Relaxed structures from a DFT study of a single Cu adatom on one layer of pseudomorphic Pd on Ru(0001)

They can include metastable forms and reference structures, such as a clean host or a free molecule. Learned potentials proposed many of the starting structures, and made any amorphous part.

A clean slab (Pd16Ru48), relaxed in r2SCAN+rVV10 with the first 32 atoms held:
64
Lattice="10.7864 0 0 5.3932 9.3413 0 0 0 21.9" pbc="T T F"
Ru 0 0 2
Ru 2.697 0 2
Ru 5.393 0 2
Ru 8.09 0 2
Ru 1.348 2.335 2
Ru 4.045 2.335 2
Ru 6.742 2.335 2
Ru 9.438 2.335 2
Ru 2.697 4.671 2
Ru 5.393 4.671 2
Ru 8.09 4.671 2
Ru 10.786 4.671 2
Ru 4.045 7.006 2
Ru 6.742 7.006 2
Ru 9.438 7.006 2
Ru 12.135 7.006 2
Ru 2.697 1.557 4.127
Ru 5.393 1.557 4.127
Ru 8.09 1.557 4.127
Ru 10.786 1.557 4.127
Ru 4.045 3.892 4.127
Ru 6.742 3.892 4.127
Ru 9.438 3.892 4.127
Ru 12.135 3.892 4.127
Ru 5.393 6.228 4.127
Ru 8.09 6.228 4.127
Ru 10.786 6.228 4.127
Ru 13.483 6.228 4.127
Ru 6.742 8.563 4.127
Ru 9.438 8.563 4.127
Ru 12.135 8.563 4.127
Ru 14.831 8.563 4.127
Ru 0 0 6.173
Ru 2.697 0 6.173
Ru 5.393 0 6.173
Ru 8.09 0 6.173
Ru 1.348 2.335 6.173
Ru 4.045 2.335 6.173
Ru 6.742 2.335 6.173
Ru 9.438 2.335 6.173
Ru 2.697 4.671 6.173
Ru 5.393 4.671 6.173
Ru 8.09 4.671 6.173
Ru 10.786 4.671 6.173
Ru 4.045 7.006 6.173
Ru 6.742 7.006 6.173
Ru 9.438 7.006 6.173
Ru 12.135 7.006 6.173
Pd 2.697 1.557 8.426
Pd 5.393 1.557 8.426
Pd 8.09 1.557 8.426
Pd 10.786 1.557 8.426
Pd 4.045 3.892 8.426
Pd 6.742 3.892 8.426
Pd 9.438 3.892 8.426
Pd 12.135 3.892 8.426
Pd 5.393 6.228 8.426
Pd 8.09 6.228 8.426
Pd 10.786 6.228 8.426
Pd 13.483 6.228 8.426
Pd 6.742 8.563 8.426
Pd 9.438 8.563 8.426
Pd 12.135 8.563 8.426
Pd 14.831 8.563 8.426

A clean slab (Pd16Ru48), relaxed in PBEsol with the first 32 atoms held:
64
Lattice="10.7644 0 0 5.3822 9.3222 0 0 0 21.8553" pbc="T T F"
Ru 0 0 1.996
Ru 2.691 0 1.996
Ru 5.382 0 1.996
Ru 8.073 0 1.996
Ru 1.345 2.33 1.996
Ru 4.037 2.33 1.996
Ru 6.728 2.33 1.996
Ru 9.419 2.33 1.996
Ru 2.691 4.661 1.996
Ru 5.382 4.661 1.996
Ru 8.073 4.661 1.996
Ru 10.764 4.661 1.996
Ru 4.037 6.992 1.996
Ru 6.728 6.992 1.996
Ru 9.419 6.992 1.996
Ru 12.11 6.992 1.996
Ru 2.691 1.554 4.118
Ru 5.382 1.554 4.118
Ru 8.073 1.554 4.118
Ru 10.764 1.554 4.118
Ru 4.037 3.884 4.118
Ru 6.728 3.884 4.118
Ru 9.419 3.884 4.118
Ru 12.11 3.884 4.118
Ru 5.382 6.215 4.118
Ru 8.073 6.215 4.118
Ru 10.764 6.215 4.118
Ru 13.456 6.215 4.118
Ru 6.728 8.545 4.118
Ru 9.419 8.545 4.118
Ru 12.11 8.545 4.118
Ru 14.801 8.545 4.118
Ru 0 0 6.163
Ru 2.691 0 6.163
Ru 5.382 0 6.163
Ru 8.073 0 6.163
Ru 1.345 2.33 6.163
Ru 4.037 2.33 6.163
Ru 6.728 2.33 6.163
Ru 9.419 2.33 6.163
Ru 2.691 4.661 6.163
Ru 5.382 4.661 6.163
Ru 8.073 4.661 6.163
Ru 10.764 4.661 6.163
Ru 4.037 6.992 6.163
Ru 6.728 6.992 6.163
Ru 9.419 6.992 6.163
Ru 12.11 6.992 6.163
Pd 2.691 1.554 8.402
Pd 5.382 1.554 8.402
Pd 8.073 1.554 8.402
Pd 10.764 1.554 8.402
Pd 4.037 3.884 8.402
Pd 6.728 3.884 8.402
Pd 9.419 3.884 8.402
Pd 12.11 3.884 8.402
Pd 5.382 6.215 8.402
Pd 8.073 6.215 8.402
Pd 10.764 6.215 8.402
Pd 13.456 6.215 8.402
Pd 6.728 8.545 8.402
Pd 9.419 8.545 8.402
Pd 12.11 8.545 8.402
Pd 14.801 8.545 8.402

A clean slab (Pd16Ru48), relaxed in RPBE with the first 32 atoms held:
64
Lattice="10.9376 0 0 5.4688 9.4723 0 0 0 22.207" pbc="T T F"
Ru 0 0 2.028
Ru 2.734 0 2.028
Ru 5.469 0 2.028
Ru 8.203 0 2.028
Ru 1.367 2.368 2.028
Ru 4.102 2.368 2.028
Ru 6.836 2.368 2.028
Ru 9.57 2.368 2.028
Ru 2.734 4.736 2.028
Ru 5.469 4.736 2.028
Ru 8.203 4.736 2.028
Ru 10.938 4.736 2.028
Ru 4.102 7.104 2.028
Ru 6.836 7.104 2.028
Ru 9.57 7.104 2.028
Ru 12.305 7.104 2.028
Ru 2.734 1.579 4.184
Ru 5.469 1.579 4.184
Ru 8.203 1.579 4.184
Ru 10.938 1.579 4.184
Ru 4.102 3.947 4.184
Ru 6.836 3.947 4.184
Ru 9.57 3.947 4.184
Ru 12.305 3.947 4.184
Ru 5.469 6.315 4.184
Ru 8.203 6.315 4.184
Ru 10.938 6.315 4.184
Ru 13.672 6.315 4.184
Ru 6.836 8.683 4.184
Ru 9.57 8.683 4.184
Ru 12.305 8.683 4.184
Ru 15.039 8.683 4.184
Ru 0 0 6.257
Ru 2.734 0 6.257
Ru 5.469 0 6.257
Ru 8.203 0 6.257
Ru 1.367 2.368 6.257
Ru 4.102 2.368 6.257
Ru 6.836 2.368 6.257
Ru 9.57 2.368 6.257
Ru 2.734 4.736 6.257
Ru 5.469 4.736 6.257
Ru 8.203 4.736 6.257
Ru 10.938 4.736 6.257
Ru 4.102 7.104 6.257
Ru 6.836 7.104 6.257
Ru 9.57 7.104 6.257
Ru 12.305 7.104 6.257
Pd 2.734 1.579 8.556
Pd 5.469 1.579 8.556
Pd 8.203 1.579 8.556
Pd 10.938 1.579 8.556
Pd 4.102 3.947 8.556
Pd 6.836 3.947 8.556
Pd 9.57 3.947 8.556
Pd 12.305 3.947 8.556
Pd 5.469 6.315 8.556
Pd 8.203 6.315 8.556
Pd 10.938 6.315 8.556
Pd 13.672 6.315 8.556
Pd 6.836 8.683 8.556
Pd 9.57 8.683 8.556
Pd 12.305 8.683 8.556
Pd 15.039 8.683 8.556
